Relaxed structures: In0.25Ga0.75As0.1875Sb0.8125/In0.4375Ga0.5625Sb on GaSb(001)

Each layer is strained to the substrate's lattice, and an alloy is one quasirandom cell.

A superlattice of the two layers (As4Ga31In17Sb44), relaxed in r2SCAN:
96
Lattice="8.6394 0 0 0 8.6394 0 0 0 37.8314" pbc="T T T"
Ga 4.338 4.361 0.737
Ga 8.618 4.378 0.656
In 0.096 8.588 0.739
Ga 4.236 8.58 0.816
Sb 2.137 4.407 2.189
Sb 6.502 4.417 2.255
As 2.239 8.542 2.282
Sb 6.418 8.55 2.287
In 2.158 2.087 3.77
Ga 2.177 6.549 3.755
In 6.5 2.156 3.903
Ga 6.484 6.495 3.872
Sb 0.031 6.512 5.345
Sb 4.307 6.5 5.349
Sb 4.283 2.135 5.545
Sb 0.053 2.126 5.596
Ga 0.002 4.398 6.947
Ga 4.321 4.372 6.899
Ga 0.092 8.551 7.047
Ga 4.247 8.581 7.005
Sb 2.191 4.441 8.401
As 2.188 8.505 8.411
Sb 6.448 4.362 8.475
Sb 6.47 8.613 8.491
In 2.169 2.07 9.862
Ga 2.258 6.562 9.948
Ga 6.459 2.162 9.982
Ga 6.363 6.499 10.053
Sb 0.024 6.456 11.396
As 4.279 6.53 11.435
Sb 8.586 2.216 11.527
Sb 4.362 2.139 11.564
Ga 4.303 4.481 12.858
Ga 0.017 4.389 12.999
Ga 4.26 8.505 12.981
In 0.085 8.599 13.154
Sb 6.43 4.45 14.439
Sb 2.216 4.428 14.468
As 2.328 8.527 14.543
Sb 6.339 8.535 14.587
In 2.286 2.08 16.021
Ga 2.247 6.561 16.049
In 6.377 2.212 16.109
Ga 6.422 6.453 16.137
Sb 0.025 6.504 17.492
Sb 0.033 2.147 17.641
Sb 4.323 6.482 17.737
Sb 4.301 2.158 17.945
In 0.016 4.375 19.28
Ga 4.307 4.38 19.345
In 8.613 8.593 19.317
Ga 4.339 8.579 19.378
Sb 6.399 4.342 20.94
Sb 2.243 4.414 20.934
Sb 2.229 8.534 20.942
Sb 6.405 8.622 21.016
Ga 6.425 2.189 22.493
Ga 2.2 6.463 22.549
Ga 6.446 6.453 22.524
In 2.192 2.161 22.553
Sb 8.634 6.406 24.002
Sb 8.514 2.251 24.09
Sb 4.332 6.47 24.107
Sb 4.428 2.155 24.204
Ga 4.349 4.345 25.671
Ga 8.59 4.361 25.664
Ga 4.369 8.599 25.67
In 8.6 8.618 25.691
Sb 2.161 4.319 27.133
Sb 2.273 0.001 27.229
Sb 6.455 4.412 27.252
Sb 6.373 8.538 27.349
In 2.24 2.19 28.926
In 6.42 2.18 28.928
In 2.213 6.449 28.925
Ga 6.406 6.448 28.918
Sb 8.524 6.465 30.442
Sb 0.008 2.16 30.553
Sb 4.42 6.452 30.65
Sb 4.333 2.163 30.767
Ga 4.379 4.342 32.239
In 8.576 4.349 32.234
Ga 4.366 8.593 32.229
In 8.6 8.595 32.213
Sb 2.258 4.414 33.757
Sb 2.25 8.528 33.787
Sb 6.393 0.006 33.917
Sb 6.372 4.301 33.951
In 2.207 2.171 35.383
Ga 2.218 6.451 35.385
Ga 6.42 6.489 35.435
Ga 6.399 2.138 35.495
Sb 0.018 6.417 36.835
Sb 8.57 2.229 36.98
Sb 4.298 6.49 37.013
Sb 4.352 2.132 37.157
